Relaxed surfaces of BS3Y4 (R-3m)

Miller indices refer to the conventional cell with roughly a = 3.9 Å, c = 37.4 Å. A slab's termination, or an adsorbate's site, needn't be the most stable one. Unless it was free, the lattice is the bulk crystal's, which may come from another functional.

A (01-15) slab (8 B, 24 S and 32 Y atoms, net moment 3 μB), relaxed in r2SCAN+rVV10:
64
Lattice="7.6909 0 0 1.9227 14.0781 0 0 0 27.542" pbc="T T F"
S 1.923 9.98 8.097
Y 3.726 12.036 8.226
Y 7.808 12.032 8.225
S 5.766 10.167 8.341
S 5.774 6.367 8.931
Y 3.849 8.294 8.928
Y 7.687 8.296 8.931
S 1.915 6.363 9.001
Y 3.85 4.591 9.69
Y 7.684 4.569 9.712
S 5.704 2.621 9.836
B 1.92 12.73 9.804
S 1.987 2.63 9.852
Y 3.844 0.404 10.321
Y 7.692 0.897 10.465
B 3.55 12.865 10.51
B 7.984 12.863 10.509
Y 5.769 11.062 11.147
Y 1.925 10.82 11.319
S 3.893 8.917 11.503
S 7.644 8.923 11.503
Y 5.775 6.933 11.759
Y 1.917 6.986 11.825
S 3.831 5.085 12.266
S 7.707 5.078 12.283
Y 1.938 3.176 12.644
Y 5.754 3.182 12.63
S 3.849 1.207 12.981
S 7.687 1.254 13.107
Y 3.82 13.183 13.326
Y 7.717 13.182 13.324
B 5.767 11.501 13.695
B 1.923 11.403 13.847
Y 3.871 9.721 14.216
Y 7.665 9.722 14.218
S 5.772 7.572 14.435
S 1.919 7.619 14.56
Y 7.706 5.644 14.912
Y 3.83 5.651 14.898
S 1.937 3.741 15.276
S 5.752 3.748 15.259
Y 3.851 1.84 15.717
Y 7.684 1.893 15.783
S 3.797 13.987 16.039
S 7.738 13.982 16.039
Y 5.766 12.084 16.223
Y 1.922 11.842 16.395
B 4.141 10.04 17.032
B 7.398 10.041 17.033
Y 5.767 7.929 17.077
Y 1.924 8.422 17.221
S 3.781 6.197 17.69
S 7.756 6.205 17.706
B 5.771 10.174 17.738
Y 5.775 4.257 17.83
Y 1.918 4.235 17.852
S 3.853 2.464 18.541
Y 1.919 0.532 18.614
Y 5.772 0.53 18.611
S 7.685 2.459 18.611
S 1.925 12.737 19.201
Y 3.965 10.868 19.316
Y 7.574 10.872 19.317
S 5.768 12.925 19.445

A (0001) slab (1 B, 3 S and 4 Y atoms, net moment 0.1 μB), relaxed in r2SCAN+rVV10 with the first 3 atoms held:
8
Lattice="3.8454 0 0 -1.9227 3.3302 0 0 0 26.4209" pbc="T T F"
S 0 2.22 10.871
Y 0 0 12.469
S 1.923 1.11 14.092
S 0 0 7.71
Y 1.923 1.11 9.043
Y 0 2.22 15.864
B 0 0 17.359
Y 1.923 1.11 18.567

A (10-17) slab (8 B, 24 S and 32 Y atoms, net moment 0.8 μB), relaxed in r2SCAN+rVV10:
64
Lattice="7.6909 0 0 -1.9227 15.0919 0 0 0 26.7196" pbc="T T F"
Y 1.968 5.812 8.091
Y 5.721 5.797 8.088
S -0.011 11.897 8.381
S 3.856 11.9 8.376
Y 0.001 2.886 8.487
Y 3.846 2.467 9.017
S 1.939 8.294 9.05
S 5.751 8.274 9.049
Y -0.099 14.296 9.579
Y 3.945 14.299 9.577
B 0.001 0.99 9.915
S 3.844 5.046 9.882
S 0 5.147 9.873
Y 1.927 10.915 9.861
Y 5.764 10.876 9.866
B 1.591 1.654 10.217
B 6.101 1.655 10.217
Y 0.002 7.618 10.851
Y 3.843 7.56 10.871
S 1.926 13.43 11.243
S 5.765 13.296 11.333
Y 1.894 4.118 11.709
Y 5.796 4.121 11.71
S 3.839 10.147 11.831
S 0.006 10.17 11.827
Y 3.845 1.076 12.158
Y 0 1.073 12.382
S 1.887 6.784 12.669
S 5.803 6.786 12.667
Y 0.02 12.628 13.06
Y 3.826 12.625 13.061
B 3.845 3.395 13.302
B 0 3.464 13.417
Y 1.903 9.323 13.659
Y 5.787 9.326 13.658
S 1.958 0.075 14.05
S 5.733 0.073 14.053
Y 3.845 5.786 14.337
Y 0 5.782 14.561
S 1.917 11.781 14.892
S 5.775 11.803 14.889
Y 1.952 2.74 15.01
Y 5.74 2.738 15.01
S 3.848 8.655 15.386
S -0.004 8.521 15.476
Y 5.771 14.391 15.849
Y 1.921 14.333 15.869
B 2.254 5.204 16.503
B 5.435 5.204 16.503
S 3.846 1.712 16.847
S 0.001 1.813 16.838
B 3.845 5.869 16.804
Y -0.004 11.036 16.859
Y 3.849 11.075 16.854
Y 2.021 7.654 17.141
Y 5.668 7.652 17.143
Y -0.001 4.392 17.703
S -0.016 13.657 17.67
S 3.863 13.676 17.671
Y 3.845 3.973 18.232
S 1.934 10.054 18.338
S 5.758 10.05 18.344
Y 1.877 1.047 18.628
Y 5.816 1.062 18.632

A (01-18) slab (4 B, 12 S and 16 Y atoms, net moment 2.6 μB), relaxed in r2SCAN+rVV10:
32
Lattice="3.8454 0 0 0 15.6924 0 0 0 23.7475" pbc="T T F"
S 1.923 2.224 7.5
S 1.923 6.102 7.624
S 1.923 13.982 7.677
Y 0 4.166 7.831
Y 0 0.29 7.893
Y 0 11.765 7.859
Y 0 8.245 7.95
B 1.923 10.072 7.963
Y 1.923 2.23 10.353
S 0 0.3 10.53
S 0 4.226 10.455
B 0 8.127 10.543
Y 1.923 9.964 10.481
Y 1.923 14.052 10.501
Y 1.923 6.346 10.575
S 0 12.09 10.597
Y 0 0.371 13.246
S 1.923 2.333 13.151
B 1.923 6.295 13.205
Y 0 8.077 13.173
S 1.923 14.123 13.218
Y 0 4.458 13.266
S 1.923 10.197 13.293
Y 0 12.193 13.394
B 0 4.351 15.785
Y 1.923 6.178 15.797
Y 1.923 2.658 15.889
Y 1.923 10.257 15.917
Y 1.923 14.133 15.854
S 0 0.441 16.071
S 0 8.321 16.124
S 0 12.199 16.247

A (0 1 -1 11) slab (5 B, 15 S and 20 Y atoms, net moment 2.4 μB), relaxed in r2SCAN+rVV10 with the first 15 atoms held:
40
Lattice="3.8454 0 0 1.9227 17.7902 0 0 0 26.9697" pbc="T T F"
S 3.845 8.836 11.264
Y 1.923 10.919 11.704
B 3.845 12.722 11.879
Y 1.923 14.525 12.054
S 3.845 16.608 12.494
Y 3.845 0.76 12.8
S 1.923 2.684 13.09
Y 3.845 4.608 13.38
S 1.923 6.55 13.686
Y 3.845 8.634 14.126
B 1.923 10.436 14.301
Y 3.845 12.239 14.476
S 1.923 14.322 14.916
Y 3.845 16.264 15.222
S 3.845 0.398 15.512
S 1.923 3.649 7.622
Y 3.845 5.399 8.062
S 1.923 7.419 8.081
Y 3.845 9.273 8.683
S 1.923 11.178 8.738
Y 3.845 13.206 9.33
B 1.923 15.009 9.59
Y 3.845 16.698 9.735
S 3.845 1.049 10.049
Y 1.923 3.021 10.218
S 3.845 4.949 10.676
Y 1.923 6.901 10.916
Y 1.923 2.263 15.863
S 3.845 4.23 16.075
Y 1.923 6.34 16.508
B 3.845 8.202 16.777
Y 1.923 9.995 16.844
S 3.845 12.046 17.443
Y 1.923 13.953 17.506
S 3.845 15.81 18.097
Y 1.923 17.781 18.09
S 1.923 1.874 18.67
Y 3.845 4.025 18.804
B 1.923 5.73 18.957
Y 3.845 7.353 19.194

A (1 0 -1 10) slab (5 B, 15 S and 20 Y atoms, net moment 1.7 μB), relaxed in r2SCAN+rVV10 with the first 14 atoms held:
40
Lattice="3.8454 0 0 0 17.0474 0 0 0 27.9371" pbc="T T F"
Y 1.923 8.01 11.952
Y 0 16.407 12.061
S 0 2.018 12.705
B 1.923 10.542 12.705
Y 0 4.677 13.349
Y 1.923 13.074 13.458
S 0 7.354 13.977
S 1.923 15.898 13.96
Y 0 10.178 14.479
Y 1.923 1.528 14.588
S 1.923 4.187 15.232
B 0 12.71 15.232
Y 1.923 6.845 15.876
Y 0 15.242 15.985
S 0.002 14.887 7.615
Y 0 0.346 8.371
Y 1.922 8.802 8.641
S 0.003 3.023 8.916
S 1.924 11.449 8.911
Y 1.924 14.062 9.263
Y 0 5.781 9.622
B 3.845 8.242 10.092
S 1.923 16.853 10.173
Y 1.926 2.535 10.764
Y 0 10.935 10.911
S 0.002 13.753 11.332
S 1.923 5.192 11.461
S 0.098 1.068 16.419
S 1.919 9.498 16.498
Y 1.857 12.273 16.99
Y 0.031 3.73 17.166
S 0.009 6.365 17.739
B 1.669 14.934 18.002
Y 3.842 9.033 18.391
Y 2.374 0.548 18.484
B 0.596 16.008 18.513
S 1.96 3.272 19.047
S 3.797 11.577 19.018
Y 3.494 14.111 19.526
Y 1.944 5.933 19.55

A (1 0 -1 10) slab (5 B, 15 S and 20 Y atoms, net moment 0.7 μB), relaxed in r2SCAN+rVV10 with the first 14 atoms held:
40
Lattice="3.8454 0 0 0 17.0474 0 0 0 27.8282" pbc="T T F"
S 1.923 4.187 11.952
B 0 12.71 11.952
Y 1.923 6.845 12.596
Y 0 15.242 12.705
S 0 1.019 13.207
S 1.923 9.522 13.224
Y 1.923 12.347 13.726
Y 0 3.696 13.835
S 0 6.355 14.479
B 1.923 14.879 14.479
Y 0 9.014 15.123
Y 1.923 0.363 15.232
S 1.923 3.188 15.734
S 0 11.691 15.752
Y 3.844 11.045 7.923
S 1.922 5.361 8.201
S 3.845 13.718 8.157
Y 0.001 16.256 8.843
Y 1.924 8.002 8.897
S 3.839 1.904 9.422
B 1.922 10.465 9.363
Y 0.002 4.612 9.8
Y 1.921 13.117 10.181
S 3.845 7.323 10.718
S 1.923 15.874 10.714
Y 0 10.217 11.245
Y 1.917 1.485 11.308
Y 3.781 14.473 16.207
Y 1.938 5.853 16.4
S 1.924 8.506 16.994
B 3.637 0.071 17.231
Y 1.903 11.132 17.649
B 2.551 1.084 17.82
Y 0.461 2.688 17.82
S 1.845 13.764 18.186
S 0.016 5.386 18.309
Y 0.002 8.067 18.807
Y 1.547 16.325 18.896
S 3.823 10.689 19.56
Y 3.761 13.284 20.016
